Relaxed structures from a DFT study of Ti on S's site in free-standing monolayer 2H-WS2

They can include metastable forms and reference structures, such as a clean host or a free molecule. Learned potentials proposed many of the starting structures, and made any amorphous part.

A slab (S71TiW36, charge +2), relaxed in r2SCAN+rVV10:
108
Lattice="19.0199 0 0 -9.5099 16.4717 0 0 0 19" pbc="T T F"
S 0.015 1.822 7.706
S 3.208 1.807 7.817
S 15.855 1.849 7.823
S -1.598 4.561 7.826
S 1.596 4.641 7.781
S -7.892 15.537 7.824
S 7.878 15.515 7.783
S 6.344 1.845 7.895
S 9.514 1.836 7.908
S 12.683 1.837 7.891
S 4.775 4.577 7.875
S 7.936 4.577 7.906
S 11.101 4.577 7.909
S 14.264 4.577 7.894
S -3.175 7.314 7.894
S -0.008 7.342 7.87
S 3.182 7.331 7.881
S 6.35 7.323 7.899
S 9.519 7.317 7.911
S 12.682 7.316 7.911
S -4.759 10.06 7.912
S -1.596 10.071 7.897
S 1.582 10.075 7.887
S 4.758 10.064 7.895
S 7.929 10.058 7.901
S 11.099 10.057 7.91
S -6.353 12.802 7.9
S -3.179 12.812 7.906
S -0.008 12.815 7.898
S 3.16 12.808 7.885
S 6.337 12.795 7.881
S 9.521 12.795 7.88
S -4.743 15.548 7.882
S -1.591 15.562 7.904
S 1.575 15.562 7.894
S 4.733 15.551 7.867
W 18.985 0.013 9.283
W -1.504 2.694 9.333
W 1.565 2.768 9.275
W 3.168 0.001 9.407
W 12.681 0.005 9.448
W 15.879 0.003 9.382
W 14.295 2.739 9.442
W 4.74 2.759 9.435
W -3.15 5.467 9.444
W 0.011 5.464 9.384
W 3.167 5.475 9.422
W 1.586 8.237 9.441
W 4.753 13.724 9.439
W 7.935 13.737 9.423
W 11.075 13.736 9.442
W 6.325 0.011 9.46
W 9.508 0.004 9.467
W 7.925 2.749 9.47
W 11.107 2.746 9.47
W 6.342 5.492 9.461
W 9.517 5.489 9.476
W 12.688 5.486 9.471
W -4.749 8.225 9.473
W -1.589 8.231 9.451
W 4.758 8.233 9.458
W 7.93 8.233 9.47
W 11.1 8.231 9.478
W -3.175 10.98 9.47
W -0.004 10.98 9.458
W 3.169 10.981 9.454
W 6.343 10.98 9.458
W 9.51 10.979 9.465
W 12.676 10.98 9.475
W -4.773 13.734 9.463
W -1.591 13.73 9.466
W 1.584 13.73 9.457
S 15.96 1.814 10.947
S -1.515 4.482 10.948
S 1.54 4.508 10.947
S 7.955 15.626 10.948
S 3.082 1.824 11.004
S 6.315 1.844 11.018
S 9.515 1.832 11.032
S 12.712 1.826 11.017
S 4.74 4.578 11.005
S 7.922 4.577 11.034
S 11.106 4.571 11.038
S 14.294 4.557 11.015
S -3.151 7.294 11.021
S 0.004 7.283 10.982
S 3.158 7.3 11.002
S 6.337 7.32 11.028
S 9.512 7.319 11.04
S 12.689 7.312 11.04
S -4.754 10.061 11.036
S -1.583 10.057 11.024
S 1.584 10.059 11.017
S 4.753 10.067 11.02
S 7.922 10.069 11.029
S 11.092 10.068 11.038
S -6.364 12.828 11.023
S -3.182 12.818 11.028
S 0 12.811 11.023
S 3.175 12.816 11.015
S 6.35 12.831 11.002
S 9.499 12.825 11.009
S -7.969 15.647 11.009
S -4.78 15.572 11.013
S -1.597 15.564 11.026
S 1.593 15.559 11.021
S 4.788 15.571 10.98
Ti 0.653 1.476 11.294

A slab (S71TiW36, charge +2, net moment 2 μB), relaxed in r2SCAN+rVV10:
108
Lattice="19.0199 0 0 -9.5099 16.4717 0 0 0 19" pbc="T T F"
S -0.002 1.831 7.649
S 1.596 4.615 7.733
S 7.897 15.528 7.734
S 3.204 1.825 7.756
S 6.346 1.842 7.832
S 9.513 1.837 7.843
S 12.685 1.839 7.831
S 15.86 1.855 7.78
S -1.602 4.554 7.78
S 4.769 4.579 7.82
S 7.933 4.578 7.844
S 11.097 4.577 7.845
S 14.26 4.578 7.83
S -3.176 7.312 7.831
S -0.006 7.333 7.811
S 3.18 7.323 7.825
S 6.347 7.321 7.841
S 9.513 7.319 7.848
S 12.679 7.318 7.846
S -4.76 10.06 7.844
S -1.592 10.068 7.832
S 1.585 10.068 7.829
S 4.759 10.063 7.838
S 7.928 10.06 7.841
S 11.096 10.058 7.845
S -6.349 12.801 7.834
S -3.176 12.809 7.837
S -0.005 12.813 7.835
S 3.168 12.809 7.828
S 6.342 12.801 7.824
S 9.514 12.798 7.822
S -7.906 15.53 7.759
S -4.747 15.551 7.824
S -1.586 15.562 7.836
S 1.579 15.56 7.831
S 4.741 15.555 7.81
W -0.016 0.033 9.22
W 1.551 2.742 9.215
W 3.152 0.01 9.349
W 15.873 0.018 9.334
W -1.507 2.7 9.307
W -0.004 5.46 9.334
W 6.333 0.008 9.395
W 9.51 0.004 9.401
W 12.684 0.005 9.387
W 7.925 2.749 9.407
W 11.104 2.747 9.406
W 14.289 2.748 9.385
W 4.743 2.756 9.377
W 3.162 5.473 9.37
W 6.34 5.491 9.402
W 9.514 5.491 9.413
W 12.685 5.488 9.407
W 15.859 5.468 9.385
W -4.752 8.227 9.407
W -1.588 8.23 9.388
W 1.585 8.228 9.383
W 4.756 8.231 9.401
W 7.927 8.235 9.41
W 11.097 8.232 9.413
W -3.174 10.979 9.402
W -0.002 10.978 9.395
W 3.17 10.981 9.395
W 6.344 10.982 9.401
W 9.51 10.98 9.403
W 12.676 10.98 9.408
W -4.766 13.728 9.396
W -1.591 13.73 9.399
W 1.586 13.729 9.394
W 4.761 13.73 9.382
W 7.935 13.742 9.37
W 11.079 13.732 9.38
S 3.098 1.829 10.935
S 15.941 1.824 10.904
S -1.535 4.498 10.904
S 1.527 4.493 10.884
S 4.739 4.576 10.949
S -0.001 7.284 10.926
S 3.157 7.298 10.947
S 6.352 12.833 10.947
S 9.5 12.825 10.95
S -7.962 15.625 10.939
S -4.78 15.572 10.941
S 4.786 15.575 10.926
S 7.964 15.644 10.885
S 6.322 1.837 10.956
S 9.514 1.831 10.968
S 12.707 1.828 10.956
S 7.923 4.576 10.972
S 11.103 4.572 10.974
S 14.283 4.564 10.959
S -3.155 7.297 10.956
S 6.336 7.319 10.969
S 9.511 7.32 10.978
S 12.687 7.316 10.975
S -4.754 10.062 10.969
S -1.583 10.057 10.959
S 1.583 10.056 10.954
S 4.753 10.067 10.962
S 7.924 10.07 10.97
S 11.093 10.067 10.973
S -6.356 12.824 10.958
S -3.178 12.815 10.962
S -0.001 12.812 10.958
S 3.177 12.817 10.954
S -1.592 15.562 10.961
S 1.594 15.559 10.958
Ti 0.678 1.45 11.351

A slab (S71TiW36), relaxed in r2SCAN+rVV10:
108
Lattice="19.0199 0 0 -9.5099 16.4717 0 0 0 19" pbc="T T F"
S -0.004 1.827 7.743
S 3.214 1.804 7.865
S 15.799 1.804 7.865
S -1.592 4.626 7.865
S 1.585 4.626 7.865
S -0.004 7.356 7.943
S -7.885 15.525 7.866
S -4.726 15.535 7.943
S 4.719 15.535 7.943
S 7.878 15.525 7.866
S 6.346 1.833 7.969
S 9.506 1.831 7.99
S 12.667 1.832 7.969
S 4.759 4.577 7.959
S 7.924 4.575 7.992
S 11.088 4.575 7.992
S 14.254 4.577 7.959
S -3.183 7.324 7.969
S 3.176 7.324 7.969
S 6.34 7.32 7.992
S 9.506 7.318 7.999
S 12.673 7.32 7.992
S -4.762 10.062 7.99
S -1.592 10.072 7.98
S 1.585 10.072 7.979
S 4.755 10.062 7.99
S 7.922 10.06 7.992
S 11.091 10.06 7.992
S -6.343 12.798 7.969
S -3.168 12.801 7.98
S -0.004 12.809 7.985
S 3.161 12.801 7.98
S 6.336 12.798 7.969
S 9.506 12.8 7.959
S -1.579 15.552 7.98
S 1.572 15.552 7.98
W -0.004 0.038 9.345
W -1.554 2.723 9.343
W 1.547 2.723 9.343
W 3.163 0 9.448
W 15.85 -0.001 9.448
W -0.003 5.483 9.447
W 6.335 -0.001 9.527
W 12.678 -0.001 9.527
W 4.727 2.738 9.501
W 7.916 2.742 9.55
W 11.097 2.742 9.55
W 14.286 2.738 9.501
W -3.158 5.469 9.501
W 3.151 5.469 9.501
W 6.33 5.484 9.546
W 12.683 5.484 9.546
W -1.589 8.231 9.527
W 1.582 8.231 9.527
W 4.748 8.228 9.55
W 14.265 8.228 9.55
W -3.174 10.978 9.548
W -0.004 10.977 9.546
W 3.167 10.978 9.548
W 6.339 10.984 9.55
W 9.506 10.987 9.546
W 12.674 10.984 9.55
W -7.937 13.747 9.502
W -4.761 13.724 9.527
W -1.59 13.724 9.546
W 1.582 13.724 9.546
W 4.754 13.724 9.527
W 7.93 13.747 9.502
W -0.004 16.47 9.548
W 9.506 5.487 9.559
W 7.921 8.234 9.559
W 11.092 8.234 9.559
S 3.048 1.817 11.01
S 15.965 1.816 11.01
S -1.52 4.476 11.01
S 1.513 4.476 11.01
S -7.978 15.662 11.011
S 7.97 15.662 11.011
S 6.3 1.828 11.089
S 9.506 1.827 11.112
S 12.713 1.828 11.089
S 4.72 4.554 11.079
S 7.911 4.569 11.115
S 11.102 4.569 11.115
S 14.293 4.554 11.079
S -3.156 7.286 11.089
S -0.004 7.282 11.061
S 3.149 7.286 11.089
S 6.328 7.311 11.115
S 9.506 7.318 11.123
S 12.685 7.311 11.115
S -4.759 10.063 11.112
S -1.588 10.052 11.104
S 1.58 10.052 11.104
S 4.751 10.063 11.112
S 7.923 10.074 11.115
S 11.09 10.074 11.115
S -6.363 12.84 11.089
S -3.183 12.815 11.104
S -0.004 12.809 11.108
S 3.175 12.815 11.104
S 6.355 12.84 11.089
S 9.506 12.846 11.08
S -4.79 15.572 11.061
S -1.599 15.558 11.104
S 1.591 15.558 11.104
S 4.782 15.572 11.061
Ti -0.006 1.831 11.257

A slab (S71TiW36), relaxed in r2SCAN+rVV10:
108
Lattice="19.0199 0 0 -9.5099 16.4717 0 0 0 19" pbc="T T F"
S -0.001 1.831 7.742
S 3.224 1.803 7.855
S 15.814 1.815 7.877
S -1.591 4.615 7.877
S 1.584 4.636 7.857
S -0.003 7.357 7.941
S -7.879 15.525 7.86
S -4.721 15.537 7.94
S 4.723 15.541 7.941
S 7.875 15.528 7.859
S 6.351 1.836 7.966
S 9.512 1.834 7.989
S 12.673 1.837 7.97
S 4.764 4.58 7.953
S 7.93 4.577 7.989
S 11.094 4.578 7.992
S 14.259 4.579 7.963
S -3.179 7.324 7.971
S 3.179 7.328 7.963
S 6.344 7.322 7.987
S 9.512 7.32 7.997
S 12.678 7.321 7.993
S -4.758 10.063 7.99
S -1.59 10.074 7.978
S 1.587 10.075 7.976
S 4.758 10.065 7.985
S 7.926 10.062 7.988
S 11.096 10.062 7.99
S -6.341 12.799 7.968
S -3.165 12.803 7.979
S -0.001 12.812 7.982
S 3.163 12.805 7.975
S 6.338 12.8 7.963
S 9.512 12.802 7.955
S -1.576 15.556 7.978
S 1.576 15.556 7.978
W 0.002 0.035 9.333
W 1.56 2.727 9.327
W 3.167 0.002 9.442
W 15.853 0.004 9.448
W -1.536 2.719 9.368
W -0.004 5.487 9.448
W 6.338 0.002 9.525
W 9.51 0.001 9.547
W 12.682 0.002 9.527
W 4.73 2.741 9.497
W 7.92 2.745 9.548
W 11.102 2.745 9.55
W 14.29 2.741 9.506
W -3.154 5.471 9.507
W 3.155 5.473 9.494
W 6.333 5.487 9.541
W 12.687 5.487 9.548
W -1.586 8.234 9.527
W 1.585 8.233 9.523
W 4.751 8.232 9.544
W -6.342 10.986 9.549
W -3.171 10.98 9.548
W -0.001 10.98 9.543
W 3.17 10.981 9.543
W 6.342 10.987 9.544
W 9.51 10.989 9.542
W -4.758 13.727 9.526
W -1.586 13.727 9.544
W 1.585 13.727 9.542
W 4.757 13.728 9.523
W 7.933 13.749 9.495
W -7.934 13.751 9.5
W 9.51 5.49 9.558
W -4.751 8.231 9.551
W 7.924 8.236 9.555
W 11.096 8.236 9.558
S 3.049 1.819 11.008
S 15.964 1.817 11.016
S -1.516 4.483 11.019
S 1.519 4.478 11
S -7.975 15.67 11.011
S 7.976 15.662 11.001
S 6.303 1.832 11.086
S 9.51 1.83 11.111
S 12.716 1.83 11.09
S 4.723 4.559 11.074
S 7.914 4.572 11.112
S 11.104 4.571 11.115
S 14.296 4.557 11.084
S -3.152 7.29 11.091
S 0.001 7.286 11.06
S 3.153 7.288 11.083
S 6.331 7.314 11.11
S 9.509 7.321 11.121
S 12.688 7.314 11.116
S -4.755 10.066 11.112
S -1.584 10.056 11.103
S 1.585 10.055 11.1
S 4.755 10.066 11.107
S 7.926 10.077 11.111
S 11.092 10.077 11.114
S -6.361 12.843 11.088
S -3.179 12.818 11.103
S 0 12.811 11.106
S 3.179 12.817 11.1
S 6.359 12.843 11.083
S 9.508 12.848 11.076
S -4.787 15.576 11.059
S -1.595 15.562 11.102
S 1.595 15.56 11.102
S 4.786 15.573 11.06
Ti 0.096 1.79 11.258

A slab (S71TiW36, net moment 2 μB), relaxed in r2SCAN+rVV10:
108
Lattice="19.0199 0 0 -9.5099 16.4717 0 0 0 19" pbc="T T F"
S 0.007 1.827 7.659
S 3.214 1.819 7.741
S 1.59 4.643 7.734
S -7.897 15.526 7.746
S 7.871 15.518 7.735
S 6.346 1.843 7.844
S 15.856 1.84 7.788
S -1.59 4.564 7.789
S 4.77 4.581 7.828
S -0.007 7.347 7.819
S 3.18 7.335 7.834
S 1.583 10.075 7.844
S -6.349 12.801 7.846
S 3.161 12.808 7.844
S 6.333 12.796 7.834
S 9.513 12.797 7.831
S -4.731 15.542 7.812
S 4.729 15.549 7.818
S 9.515 1.836 7.864
S 12.685 1.838 7.851
S 7.935 4.578 7.864
S 11.101 4.576 7.871
S 14.268 4.574 7.853
S -3.174 7.312 7.852
S 6.348 7.322 7.859
S 9.517 7.317 7.872
S 12.683 7.316 7.872
S -4.758 10.059 7.866
S -1.592 10.071 7.852
S 4.757 10.065 7.852
S 7.928 10.059 7.86
S 11.098 10.058 7.866
S -3.171 12.806 7.851
S -0.005 12.814 7.852
S -1.581 15.56 7.851
S 1.577 15.56 7.851
W 18.99 0.013 9.217
W 1.565 2.763 9.212
W 3.16 0.006 9.318
W 15.861 -0.001 9.338
W -1.497 2.691 9.31
W 0.007 5.481 9.338
W 6.332 0.006 9.398
W 9.509 0.002 9.419
W 12.683 0.001 9.404
W 7.922 2.746 9.423
W 11.106 2.743 9.427
W 14.297 2.739 9.399
W 4.731 2.751 9.379
W -3.149 5.466 9.399
W 3.163 5.483 9.37
W 6.338 5.489 9.416
W 9.515 5.488 9.434
W 12.692 5.484 9.43
W -4.748 8.227 9.429
W -1.585 8.232 9.405
W 1.584 8.236 9.394
W 4.754 8.235 9.414
W 7.927 8.235 9.428
W 11.1 8.233 9.435
W -6.343 10.984 9.425
W -3.173 10.981 9.421
W -0.003 10.982 9.412
W 3.168 10.982 9.411
W 6.34 10.983 9.414
W 9.51 10.984 9.418
W -4.764 13.731 9.4
W -1.59 13.73 9.414
W 1.583 13.728 9.412
W 4.754 13.727 9.394
W 7.928 13.736 9.372
W 11.077 13.745 9.382
S 3.042 1.823 10.894
S 15.962 1.809 10.913
S -1.511 4.487 10.911
S 1.538 4.502 10.883
S 0.004 7.29 10.939
S -4.793 15.579 10.932
S 4.783 15.568 10.939
S 7.963 15.634 10.885
S -7.984 15.675 10.897
S 6.304 1.834 10.961
S 9.511 1.829 10.986
S 12.715 1.825 10.973
S 4.728 4.569 10.952
S 7.917 4.573 10.988
S 11.106 4.569 10.994
S 14.299 4.556 10.974
S -3.148 7.293 10.973
S 3.156 7.299 10.955
S 6.332 7.317 10.982
S 9.511 7.32 10.996
S 12.691 7.314 10.995
S -4.753 10.066 10.987
S -1.583 10.059 10.975
S 1.583 10.058 10.969
S 4.752 10.067 10.976
S 7.923 10.074 10.983
S 11.093 10.075 10.99
S -6.361 12.841 10.964
S -3.182 12.821 10.974
S -0.003 12.813 10.975
S 3.176 12.817 10.969
S 6.351 12.834 10.956
S 9.502 12.839 10.955
S -1.599 15.563 10.973
S 1.592 15.559 10.975
Ti 0.419 1.597 11.341

A slab (S71TiW36, charge +1, net moment 1 μB), relaxed in r2SCAN+rVV10:
108
Lattice="19.0199 0 0 -9.5099 16.4717 0 0 0 19" pbc="T T F"
S 0 1.84 7.715
S 3.234 1.795 7.786
S 15.788 1.798 7.787
S -1.59 4.623 7.818
S 1.59 4.628 7.813
S 6.357 1.832 7.889
S 9.51 1.831 7.906
S 12.664 1.832 7.889
S 4.767 4.588 7.884
S 7.932 4.582 7.911
S 11.091 4.583 7.913
S 14.256 4.589 7.888
S -3.182 7.319 7.912
S -0.001 7.339 7.894
S 3.184 7.321 7.908
S 6.347 7.33 7.92
S 9.511 7.33 7.926
S 12.675 7.33 7.923
S -4.762 10.066 7.927
S -1.59 10.061 7.919
S 1.589 10.062 7.917
S 4.763 10.067 7.924
S 7.93 10.072 7.927
S 11.093 10.071 7.929
S -6.351 12.811 7.912
S -3.17 12.799 7.913
S 0 12.801 7.913
S 3.17 12.799 7.911
S 6.352 12.812 7.91
S 9.511 12.813 7.912
S -4.736 15.534 7.878
S -1.578 15.548 7.901
S 1.578 15.548 7.9
S 4.737 15.535 7.877
S -7.945 15.558 7.851
S 7.945 15.557 7.85
W 1.6 2.724 9.267
W 17.422 2.719 9.273
W 3.161 0.009 9.397
W 15.859 0.009 9.396
W -0.001 0.109 9.372
W 4.744 2.745 9.427
W 14.276 2.744 9.428
W 0 5.477 9.406
W 3.171 5.468 9.442
W 15.853 5.466 9.448
W 6.339 -0.001 9.451
W 12.681 -0.001 9.45
W 7.924 2.746 9.468
W 11.097 2.745 9.468
W 6.341 5.49 9.471
W 9.511 5.494 9.482
W 12.681 5.49 9.474
W -1.587 8.222 9.473
W 1.587 8.223 9.471
W 4.758 8.233 9.483
W 7.927 8.241 9.49
W 11.095 8.241 9.492
W 14.263 8.232 9.487
W -6.345 10.991 9.489
W -3.172 10.977 9.484
W 0 10.973 9.48
W 3.173 10.977 9.482
W 6.346 10.991 9.486
W 9.51 10.994 9.489
W -4.759 13.727 9.465
W -1.586 13.723 9.472
W 1.587 13.722 9.471
W 4.76 13.727 9.463
W -7.937 13.756 9.461
W 7.937 13.755 9.46
W 0 16.47 9.466
S 3.085 1.824 10.941
S 15.931 1.822 10.943
S 6.316 1.83 11.01
S 9.51 1.828 11.03
S 12.704 1.829 11.011
S -1.532 4.484 10.998
S 1.539 4.492 10.993
S 4.747 4.556 11.011
S 7.921 4.57 11.037
S 11.099 4.57 11.038
S 14.275 4.554 11.015
S -3.163 7.288 11.031
S 0.001 7.282 11.013
S 3.166 7.289 11.027
S 6.339 7.314 11.046
S 12.682 7.314 11.049
S -4.757 10.068 11.05
S -1.585 10.052 11.042
S 1.586 10.052 11.04
S 4.758 10.068 11.047
S -6.353 12.843 11.035
S -3.175 12.817 11.037
S 0.001 12.81 11.037
S 3.176 12.817 11.035
S 6.353 12.842 11.033
S 9.51 12.847 11.035
S -4.779 15.576 10.997
S -1.592 15.56 11.026
S 1.593 15.56 11.026
S 4.78 15.575 10.996
S -7.963 15.663 10.972
S 7.961 15.66 10.971
S 9.51 7.321 11.053
S 7.926 10.077 11.053
S 11.094 10.077 11.055
Ti 0.015 2.497 11.285

A slab (S71TiW36, charge +1, net moment 3 μB), relaxed in r2SCAN+rVV10:
108
Lattice="19.0199 0 0 -9.5099 16.4717 0 0 0 19" pbc="T T F"
S 0.003 1.831 7.586
S 3.168 1.848 7.718
S 15.816 1.834 7.674
S -1.593 4.607 7.678
S 1.6 4.564 7.718
S -7.901 15.533 7.678
S 4.736 15.545 7.742
S 7.912 15.524 7.674
S 6.338 1.84 7.778
S 9.508 1.838 7.79
S 12.677 1.844 7.773
S 4.76 4.578 7.778
S 7.924 4.578 7.796
S 11.09 4.579 7.793
S 14.253 4.58 7.764
S -3.178 7.323 7.767
S 0.006 7.334 7.752
S 3.178 7.313 7.778
S 6.342 7.318 7.796
S 9.508 7.319 7.799
S 12.675 7.321 7.789
S -4.758 10.064 7.784
S -1.585 10.069 7.773
S 1.592 10.067 7.777
S 4.761 10.06 7.79
S 7.926 10.059 7.793
S 11.093 10.061 7.79
S -6.341 12.802 7.768
S -3.167 12.809 7.774
S 0.003 12.812 7.777
S 3.172 12.805 7.776
S 6.351 12.801 7.773
S 9.508 12.798 7.765
S -4.74 15.554 7.752
S -1.581 15.561 7.777
S 1.582 15.561 7.776
W -0.006 0.04 9.154
W -1.553 2.72 9.155
W 1.513 2.703 9.236
W 3.151 0.016 9.274
W 6.334 0.004 9.332
W 9.511 0.003 9.345
W 12.689 0.006 9.326
W 15.869 0.01 9.252
W 4.731 2.745 9.328
W 14.289 2.75 9.316
W -3.16 5.473 9.309
W 0.005 5.465 9.273
W 3.158 5.468 9.328
W 12.683 5.489 9.349
W -4.752 8.231 9.346
W -1.583 8.228 9.326
W 1.587 8.228 9.332
W -6.342 10.985 9.346
W -3.17 10.981 9.34
W 0.002 10.979 9.338
W 3.174 10.98 9.345
W 9.511 10.984 9.349
W -7.934 13.743 9.31
W -4.76 13.731 9.326
W -1.585 13.729 9.338
W 1.59 13.729 9.338
W 4.766 13.73 9.327
W 7.942 13.744 9.317
W 7.918 2.746 9.354
W 11.1 2.747 9.351
W 6.335 5.487 9.356
W 9.509 5.49 9.362
W 4.752 8.228 9.354
W 7.924 8.235 9.362
W 11.095 8.235 9.358
W 6.345 10.983 9.352
S 3.071 1.821 10.845
S 15.971 1.812 10.836
S -1.53 4.485 10.815
S 1.528 4.493 10.845
S -7.976 15.65 10.815
S 7.97 15.67 10.835
S 6.311 1.827 10.901
S 9.51 1.828 10.912
S 12.712 1.832 10.893
S 4.732 4.562 10.903
S 7.918 4.571 10.922
S 11.103 4.572 10.919
S 14.29 4.567 10.889
S -3.154 7.295 10.889
S -0.001 7.283 10.869
S 3.154 7.296 10.901
S 6.333 7.316 10.922
S 9.511 7.321 10.926
S 12.689 7.318 10.915
S -4.752 10.067 10.906
S -1.582 10.056 10.897
S 1.584 10.057 10.901
S 4.754 10.066 10.913
S 7.927 10.074 10.919
S 11.097 10.074 10.915
S -6.354 12.837 10.89
S -3.177 12.818 10.897
S 0.002 12.812 10.9
S 3.182 12.82 10.899
S 6.357 12.837 10.893
S 9.516 12.836 10.89
S -4.787 15.574 10.87
S -1.593 15.559 10.901
S 1.599 15.562 10.899
S 4.792 15.577 10.862
Ti -0.443 1.571 11.414

A slab (S71TiW36, charge +1, net moment 1 μB), relaxed in HSE06:
108
Lattice="18.9535 0 0 -9.4768 16.4142 0 0 0 19" pbc="T T F"
S 0 1.834 7.703
S 3.219 1.794 7.767
S 15.736 1.796 7.77
S -1.587 4.601 7.798
S 1.587 4.606 7.793
S -7.921 15.506 7.83
S 7.921 15.505 7.829
S 6.333 1.826 7.864
S 9.477 1.825 7.88
S 12.62 1.826 7.865
S 4.751 4.572 7.862
S 7.903 4.566 7.886
S 11.052 4.567 7.887
S 14.205 4.572 7.865
S -3.171 7.292 7.886
S -0.001 7.308 7.87
S 3.172 7.294 7.883
S 6.325 7.304 7.894
S 9.478 7.305 7.9
S 12.631 7.304 7.896
S -4.746 10.031 7.9
S -1.584 10.026 7.891
S 1.583 10.026 7.89
S 4.747 10.032 7.897
S 7.902 10.037 7.901
S 11.053 10.037 7.902
S -6.33 12.768 7.886
S -3.159 12.755 7.886
S -0.001 12.757 7.886
S 3.159 12.756 7.884
S 6.33 12.768 7.885
S 9.477 12.77 7.887
S -4.722 15.482 7.854
S -1.574 15.494 7.875
S 1.573 15.494 7.874
S 4.722 15.483 7.853
W -0.002 0.107 9.348
W 1.595 2.713 9.251
W 17.361 2.708 9.258
W 3.149 0.01 9.371
W 6.317 0 9.421
W 12.636 0 9.421
W 15.803 0.01 9.371
W 4.729 2.736 9.401
W 7.897 2.736 9.437
W 11.057 2.736 9.438
W 14.224 2.735 9.403
W 3.16 5.449 9.415
W 15.795 5.447 9.42
W 0 5.451 9.38
W 6.319 5.472 9.442
W 12.635 5.471 9.444
W -1.581 8.193 9.442
W 1.581 8.194 9.44
W 0 10.934 9.448
W 3.161 10.939 9.45
W -7.91 13.708 9.433
W -4.743 13.68 9.434
W -1.581 13.675 9.441
W 1.581 13.675 9.44
W 4.743 13.68 9.433
W 7.91 13.708 9.432
W 0 16.412 9.436
W 9.477 5.475 9.451
W 4.741 8.205 9.452
W 7.899 8.213 9.459
W 11.055 8.213 9.461
W 14.213 8.204 9.456
W -3.161 10.938 9.452
W -6.323 10.953 9.457
W 6.324 10.953 9.455
W 9.477 10.956 9.458
S 3.082 1.817 10.915
S 15.868 1.814 10.917
S -7.932 15.604 10.941
S 7.93 15.603 10.941
S 6.297 1.823 10.978
S 9.477 1.821 10.995
S 12.656 1.822 10.978
S -1.533 4.474 10.965
S 1.538 4.479 10.96
S 4.732 4.541 10.979
S 14.222 4.539 10.982
S 7.894 4.555 11.002
S 11.059 4.554 11.003
S -3.153 7.266 10.996
S 0.001 7.257 10.977
S 3.155 7.266 10.993
S 6.316 7.29 11.011
S 9.477 7.296 11.017
S 12.637 7.29 11.013
S -4.741 10.033 11.013
S -1.579 10.017 11.005
S 1.58 10.017 11.004
S 4.741 10.033 11.011
S 7.898 10.042 11.018
S 11.055 10.042 11.019
S -6.33 12.797 11
S -3.164 12.772 11.001
S 0 12.765 11.001
S 3.165 12.771 10.999
S 6.33 12.797 10.998
S 9.476 12.8 11.002
S -4.761 15.521 10.964
S -1.586 15.505 10.991
S 1.586 15.505 10.991
S 4.761 15.52 10.963
Ti 0.015 2.488 11.297

A slab (S71TiW36, charge +2), relaxed in HSE06:
108
Lattice="18.9535 0 0 -9.4768 16.4142 0 0 0 19" pbc="T T F"
S 0.001 1.837 7.702
S 3.213 1.805 7.767
S 15.742 1.806 7.767
S -1.581 4.592 7.808
S 1.582 4.594 7.806
S -7.916 15.494 7.801
S -4.725 15.486 7.846
S 4.726 15.486 7.845
S 7.917 15.494 7.8
S 6.331 1.828 7.858
S 9.477 1.826 7.87
S 12.623 1.828 7.858
S 4.749 4.573 7.858
S 7.903 4.565 7.875
S 11.052 4.565 7.876
S 14.207 4.574 7.859
S -3.172 7.285 7.877
S 0 7.302 7.862
S 3.173 7.286 7.875
S 6.325 7.301 7.882
S 9.478 7.301 7.885
S 12.631 7.3 7.883
S -4.745 10.028 7.885
S -1.582 10.019 7.881
S 1.583 10.019 7.88
S 4.746 10.028 7.883
S 7.901 10.032 7.883
S 11.054 10.032 7.884
S -6.325 12.763 7.868
S -3.159 12.754 7.871
S 0 12.755 7.873
S 3.16 12.754 7.87
S 6.326 12.763 7.866
S 9.478 12.763 7.869
S -1.574 15.494 7.862
S 1.574 15.495 7.861
W -0.001 0.079 9.305
W 1.587 2.704 9.272
W 17.368 2.701 9.273
W 3.141 0.023 9.36
W 6.319 -0.001 9.412
W 12.635 -0.001 9.411
W 15.813 0.023 9.359
W 4.725 2.738 9.4
W 7.897 2.737 9.429
W 11.058 2.737 9.429
W 14.23 2.737 9.4
W 3.165 5.449 9.416
W 15.79 5.449 9.418
W 0.001 5.463 9.388
W 6.321 5.471 9.435
W 9.478 5.474 9.44
W 12.634 5.471 9.436
W -1.58 8.186 9.435
W 1.581 8.186 9.434
W 4.742 8.203 9.443
W 7.9 8.211 9.446
W 11.055 8.211 9.446
W 14.213 8.203 9.444
W -3.161 10.936 9.438
W 0.001 10.933 9.435
W 3.163 10.936 9.437
W 9.477 10.95 9.44
W -6.324 10.95 9.441
W 6.325 10.95 9.44
W -7.906 13.703 9.415
W -4.744 13.676 9.42
W -1.581 13.674 9.427
W 1.582 13.674 9.427
W 4.745 13.676 9.419
W 7.907 13.703 9.414
W 0 16.411 9.425
S 3.089 1.814 10.926
S 15.865 1.812 10.926
S -4.767 15.521 10.95
S 4.768 15.52 10.949
S -7.939 15.6 10.917
S 7.938 15.599 10.917
S 6.299 1.821 10.971
S 9.477 1.819 10.986
S 12.656 1.82 10.971
S -1.532 4.487 10.987
S 1.535 4.49 10.986
S 4.739 4.543 10.978
S 14.216 4.543 10.979
S 7.898 4.555 10.995
S 11.057 4.554 10.996
S -3.158 7.269 10.99
S 0.001 7.265 10.983
S 3.16 7.269 10.989
S 6.32 7.291 11.002
S 9.477 7.296 11.005
S 12.635 7.291 11.003
S -4.742 10.033 11
S -1.579 10.017 10.993
S 1.581 10.017 10.993
S 4.743 10.033 10.999
S 7.9 10.04 11.003
S 11.054 10.04 11.004
S -6.33 12.792 10.985
S -3.165 12.77 10.987
S 0.001 12.764 10.988
S 3.166 12.77 10.986
S 6.331 12.792 10.984
S 9.477 12.795 10.982
S -1.585 15.502 10.981
S 1.587 15.502 10.981
Ti 0.005 2.594 11.298
